Relaxed structures from a DFT study of these cases:
- a 2-atom Mo cluster on α-cristobalite SiO2(101) with 4.9 Si-CH3 per nm²
- a single Mo adatom on α-cristobalite SiO2(101) with 4.9 Si-CH3 per nm²
- a 3-atom Mo cluster on α-cristobalite SiO2(101) with 4.9 Si-CH3 per nm²
- a 4-atom Mo cluster on α-cristobalite SiO2(101) with 4.9 Si-CH3 per nm²
- a 5-atom Mo cluster on α-cristobalite SiO2(101) with 4.9 Si-CH3 per nm²
- a 6-atom Mo cluster on α-cristobalite SiO2(101) with 4.9 Si-CH3 per nm²

They can include metastable forms and reference structures, such as a clean host or a free molecule. Learned potentials proposed many of the starting structures, and made any amorphous part.

A slab (C8H32Mo6O56Si32), relaxed in r2SCAN+rVV10 with the first 40 atoms held:
134
Lattice="12.8567 0 0 -2.0524 12.6918 0 0 0 27.8" pbc="T T F"
H 7.08 2.814 2
H 3.353 5.987 2
H -0.375 9.16 2
H 8.755 12.333 2
H 1.73 0.184 2.474
H 10.859 3.357 2.474
H 7.132 6.53 2.474
H 3.405 9.703 2.474
O 5.86 1.102 3.332
O 2.133 4.275 3.332
O 11.262 7.448 3.332
O 7.535 10.621 3.332
Si 6.589 2.542 3.355
Si 2.862 5.715 3.355
Si -0.866 8.888 3.355
Si 8.264 12.061 3.355
Si 2.254 0.294 3.843
O 9.266 0.518 3.774
Si 11.383 3.467 3.843
O 5.539 3.691 3.774
Si 7.656 6.64 3.843
O 1.812 6.864 3.774
Si 3.929 9.813 3.843
O 10.942 10.037 3.774
O 0 2.816 3.898
O 9.129 5.989 3.898
O 5.402 9.162 3.898
O 1.675 12.335 3.898
Si 5.232 0.017 4.345
O 2.383 1.84 4.29
Si 1.505 3.19 4.345
O 11.512 5.013 4.29
Si 10.634 6.363 4.345
O 7.785 8.186 4.29
Si 6.907 9.536 4.345
O 4.058 11.359 4.29
O 7.806 2.577 4.414
O 4.078 5.75 4.414
O 0.351 8.923 4.414
O 9.48 12.096 4.414
Si 9.102 1.72 4.842
Si 5.38 4.892 4.846
Si 1.649 8.074 4.818
Si 10.778 11.235 4.846
O 10.406 2.673 4.865
O 6.676 5.858 4.864
O 2.953 9.025 4.865
O -0.776 12.192 4.867
O 5.313 0.68 5.818
O 10.732 6.995 5.829
O 6.918 10.155 5.832
O 1.442 3.757 5.876
O 8.896 1.109 6.319
O 5.236 4.282 6.331
O 1.453 7.471 6.293
O 10.615 10.591 6.325
Si 4.894 0.343 7.337
O 2.204 11.55 7.312
Si 10.378 6.703 7.373
O 3.839 7.091 7.429
Si 6.623 9.908 7.392
Si 1.113 3.564 7.465
O 9.726 5.241 7.479
O 11.147 0.585 7.594
Si 2.32 7.589 7.633
Si 9.672 1.227 7.731
O 0.445 2.112 7.714
O 7.493 3.823 7.696
O 6.096 8.415 7.66
O 0.02 10.132 7.668
Si -1.474 10.728 7.74
Si 5.98 4.378 7.766
O 9.264 7.791 7.837
O 3.799 1.397 7.868
O 5.521 10.957 7.911
O 0.108 4.688 8.045
O 9.833 2.757 8.212
O 2.372 9.107 8.214
O 8.005 10.113 8.214
O -1.388 12.263 8.199
O 6.162 0.414 8.34
O 2.514 3.645 8.281
O 6.053 5.911 8.28
O 11.682 6.9 8.335
Si 5.181 7.269 8.333
Si 1.487 10.466 8.269
Si 12.542 0.865 8.398
Si 8.957 4.115 8.357
O 1.598 6.644 8.722
O 8.786 0.438 8.832
Si 3.7 2.698 8.85
O 5.109 3.513 8.81
Si 9.108 9.084 8.795
O 10.562 9.843 8.852
Si 5.375 12.247 8.891
Si 0.032 5.971 9.11
C 1.434 11.143 10.014
C 8.813 4.611 10.123
C 4.686 7.62 10.085
H 1.99 12.078 10.119
C 12.131 0.947 10.187
H 8.15 5.473 10.229
H 4.068 8.52 10.156
H 0.4 11.369 10.318
H 11.419 1.742 10.407
H 7.748 7.94 10.424
H 9.606 12.683 10.436
H 9.789 4.883 10.541
H 4.114 6.761 10.466
C 8.643 8.565 10.496
C 3.419 2.19 10.594
Mo -1.274 8.076 10.582
C 5.112 11.721 10.635
H 2.548 1.54 10.699
H 0.796 3.261 10.714
H 8.4 3.795 10.72
H 1.938 10.421 10.695
H 4.279 11.023 10.733
H 0.134 1.082 10.842
Mo 1.434 7.399 10.821
H 5.529 7.749 10.766
H 4.295 1.66 10.976
H 6.009 11.224 11.012
H 9.38 7.94 11.059
H 8.427 9.422 11.134
H 3.252 3.065 11.225
H 4.913 12.579 11.282
C 0.332 3.749 11.568
H 12.202 3.299 11.736
Mo 0.001 5.87 11.663
Mo 0.284 9.371 11.661
H 0.944 3.548 12.462
Mo 11.381 7.572 12.892
Mo 0.686 7.829 13.396

A slab (C8H32Mo6O56Si32), relaxed in PBEsol with the first 40 atoms held:
134
Lattice="12.8567 0 0 -2.0524 12.6918 0 0 0 27.8" pbc="T T F"
H 7.08 2.814 2
H 3.353 5.987 2
H -0.375 9.16 2
H 8.755 12.333 2
H 1.73 0.184 2.474
H 10.859 3.357 2.474
H 7.132 6.53 2.474
H 3.405 9.703 2.474
O 5.86 1.102 3.332
O 2.133 4.275 3.332
O 11.262 7.448 3.332
O 7.535 10.621 3.332
Si 6.589 2.542 3.355
Si 2.862 5.715 3.355
Si -0.866 8.888 3.355
Si 8.264 12.061 3.355
Si 2.254 0.294 3.843
O 9.266 0.518 3.774
Si 11.383 3.467 3.843
O 5.539 3.691 3.774
Si 7.656 6.64 3.843
O 1.812 6.864 3.774
Si 3.929 9.813 3.843
O 10.942 10.037 3.774
O 0 2.816 3.898
O 9.129 5.989 3.898
O 5.402 9.162 3.898
O 1.675 12.335 3.898
Si 5.232 0.017 4.345
O 2.383 1.84 4.29
Si 1.505 3.19 4.345
O 11.512 5.013 4.29
Si 10.634 6.363 4.345
O 7.785 8.186 4.29
Si 6.907 9.536 4.345
O 4.058 11.359 4.29
O 7.806 2.577 4.414
O 4.078 5.75 4.414
O 0.351 8.923 4.414
O 9.48 12.096 4.414
Si 9.107 1.72 4.854
O 10.415 2.675 4.882
Si 5.379 4.893 4.852
O 6.687 5.848 4.881
Si 1.652 8.065 4.855
O 2.96 9.021 4.882
Si 10.779 11.235 4.857
O -0.77 12.192 4.883
O 5.274 0.635 5.852
O 1.545 3.797 5.857
O 10.682 6.972 5.852
O 6.94 10.151 5.852
O 8.893 1.131 6.345
O 5.165 4.299 6.341
O 10.566 10.62 6.344
O 1.442 7.483 6.35
Si 4.744 0.371 7.361
O 0.252 2.13 7.422
Si 1.026 3.552 7.375
O 9.396 5.276 7.404
Si 10.154 6.702 7.358
O 5.647 8.454 7.391
Si 6.399 9.883 7.355
O 1.928 11.632 7.375
Si 9.541 1.283 7.825
O 3.705 1.533 7.8
O 7.285 3.755 7.843
Si 5.823 4.453 7.815
O -0.005 4.727 7.798
Si 2.091 7.63 7.831
O 9.101 7.873 7.758
Si -1.635 10.787 7.82
O 5.371 11.054 7.79
O 11.008 0.592 7.86
O 3.551 6.929 7.869
O -0.173 10.09 7.868
O -1.466 12.348 8.21
O 9.711 2.831 8.282
O 5.991 6.007 8.26
O 2.265 9.187 8.274
O 5.95 0.4 8.449
Si 12.502 0.974 8.383
Si 8.765 4.157 8.405
O 11.357 6.767 8.443
Si 5.042 7.328 8.402
O 7.62 9.918 8.433
Si 1.318 10.51 8.376
O 2.237 3.578 8.457
O 8.569 0.533 8.877
Si 3.558 2.727 8.909
O 4.858 3.708 8.876
Si -0.18 5.917 8.905
O 1.119 6.897 8.894
Si 8.931 9.058 8.854
O 10.242 10.037 8.89
Si 5.218 12.242 8.902
C 1.228 11.106 10.133
C 12.457 1.418 10.185
C 8.661 4.718 10.162
C 4.978 7.887 10.16
H 0.309 11.771 10.155
H 7.806 5.401 10.279
H 4.185 8.641 10.282
H 12.099 2.437 10.399
H 9.569 5.241 10.496
H 5.924 8.336 10.498
H 2.128 11.65 10.463
H 11.714 0.679 10.608
H 0.634 1.296 10.603
C 3.442 2.13 10.648
C -0.378 5.305 10.632
C 8.782 8.434 10.597
C 5.055 11.627 10.631
H 11.626 4.618 10.74
H 8.073 7.596 10.687
H 1.074 10.18 10.745
H 4.268 10.867 10.742
H 2.665 1.371 10.841
H 8.496 3.856 10.826
H 4.743 7.038 10.819
H 4.411 1.691 10.937
H 0.534 4.782 10.959
H 9.748 8 10.993
H 6.012 11.185 10.954
H 3.252 2.977 11.327
H -0.541 6.163 11.306
H 8.35 9.196 11.332
H 4.829 12.462 11.313
Mo 10.233 10.012 11.703
Mo -0.26 11.274 12.146
Mo -2.005 12.589 12.191
Mo -1.226 9.5 13.506
Mo 9.4 11.131 13.558
Mo -1.482 11.479 14.62

A slab (C8H32Mo6O56Si32), relaxed in rev-vdW-DF2 with the first 40 atoms held:
134
Lattice="12.8567 0 0 -2.0524 12.6918 0 0 0 27.8" pbc="T T F"
H 7.08 2.814 2
H 3.353 5.987 2
H -0.375 9.16 2
H 8.755 12.333 2
H 1.73 0.184 2.474
H 10.859 3.357 2.474
H 7.132 6.53 2.474
H 3.405 9.703 2.474
O 5.86 1.102 3.332
O 2.133 4.275 3.332
O 11.262 7.448 3.332
O 7.535 10.621 3.332
Si 6.589 2.542 3.355
Si 2.862 5.715 3.355
Si -0.866 8.888 3.355
Si 8.264 12.061 3.355
Si 2.254 0.294 3.843
O 9.266 0.518 3.774
Si 11.383 3.467 3.843
O 5.539 3.691 3.774
Si 7.656 6.64 3.843
O 1.812 6.864 3.774
Si 3.929 9.813 3.843
O 10.942 10.037 3.774
O 0 2.816 3.898
O 9.129 5.989 3.898
O 5.402 9.162 3.898
O 1.675 12.335 3.898
Si 5.232 0.017 4.345
O 2.383 1.84 4.29
Si 1.505 3.19 4.345
O 11.512 5.013 4.29
Si 10.634 6.363 4.345
O 7.785 8.186 4.29
Si 6.907 9.536 4.345
O 4.058 11.359 4.29
O 7.806 2.577 4.414
O 4.078 5.75 4.414
O 0.351 8.923 4.414
O 9.48 12.096 4.414
Si 9.104 1.716 4.859
O 10.416 2.673 4.892
Si 5.377 4.89 4.859
O 6.688 5.848 4.891
Si 1.65 8.062 4.86
O 2.961 9.02 4.892
Si 10.778 11.232 4.864
O -0.768 12.192 4.893
O 5.28 0.649 5.851
O 1.542 3.814 5.856
O 10.691 6.977 5.853
O 6.94 10.163 5.851
O 8.878 1.106 6.344
O 5.154 4.278 6.342
O 1.426 7.458 6.348
O 10.562 10.61 6.351
Si 4.734 0.376 7.356
O 0.26 2.114 7.399
Si 1.013 3.555 7.371
O 9.396 5.268 7.401
Si 10.144 6.704 7.355
O 5.643 8.447 7.38
Si 6.385 9.888 7.351
O 1.924 11.627 7.35
O 9.075 7.872 7.735
O 11.013 0.552 7.832
Si 9.546 1.254 7.817
O 3.682 1.533 7.793
O 7.292 3.72 7.83
Si 5.83 4.429 7.812
O -0.037 4.718 7.806
O 3.554 6.89 7.846
Si 2.096 7.606 7.821
Si -1.633 10.766 7.83
O 5.342 11.051 7.787
O -0.169 10.064 7.873
O 6.013 5.991 8.244
O 2.287 9.17 8.248
O -1.454 12.33 8.232
O 9.739 2.809 8.259
Si 12.503 0.959 8.365
Si 8.775 4.128 8.392
Si 5.045 7.305 8.383
O 7.602 9.929 8.44
Si 1.334 10.493 8.356
O 5.931 0.405 8.462
O 2.223 3.592 8.462
O 11.34 6.777 8.458
Si 8.911 9.052 8.845
O 8.571 0.52 8.884
Si 3.543 2.729 8.908
O 4.858 3.7 8.884
Si -0.195 5.917 8.915
O 1.118 6.888 8.896
O 10.235 10.015 8.896
Si 5.205 12.241 8.906
C 1.271 11.095 10.119
C 12.407 1.462 10.156
C 8.659 4.656 10.165
C 4.952 7.852 10.151
H 0.366 11.761 10.166
H 12.036 2.483 10.311
H 7.783 5.304 10.308
H 4.138 8.581 10.275
H 2.171 11.641 10.434
H 9.548 5.199 10.514
H 5.879 8.319 10.511
H 11.662 0.76 10.609
H 0.554 1.381 10.629
C 3.412 2.115 10.645
H 8.031 7.527 10.602
C 8.737 8.368 10.569
C 5.055 11.608 10.637
C -0.374 5.312 10.652
H 1.134 10.183 10.745
H 4.28 10.838 10.747
H 2.641 1.346 10.799
H 8.527 3.769 10.805
H 11.635 4.626 10.782
H 4.73 6.988 10.796
H 4.377 1.681 10.95
H 0.544 4.792 10.968
H 9.695 7.933 10.957
H 6.019 11.176 10.952
H 3.193 2.946 11.332
H -0.525 6.172 11.323
H 8.297 9.1 11.309
H 4.822 12.434 11.327
Mo 10.211 9.985 11.784
Mo -0.279 11.26 12.207
Mo -2.03 12.58 12.247
Mo -1.243 9.472 13.595
Mo 9.371 11.125 13.641
Mo -1.486 11.477 14.694
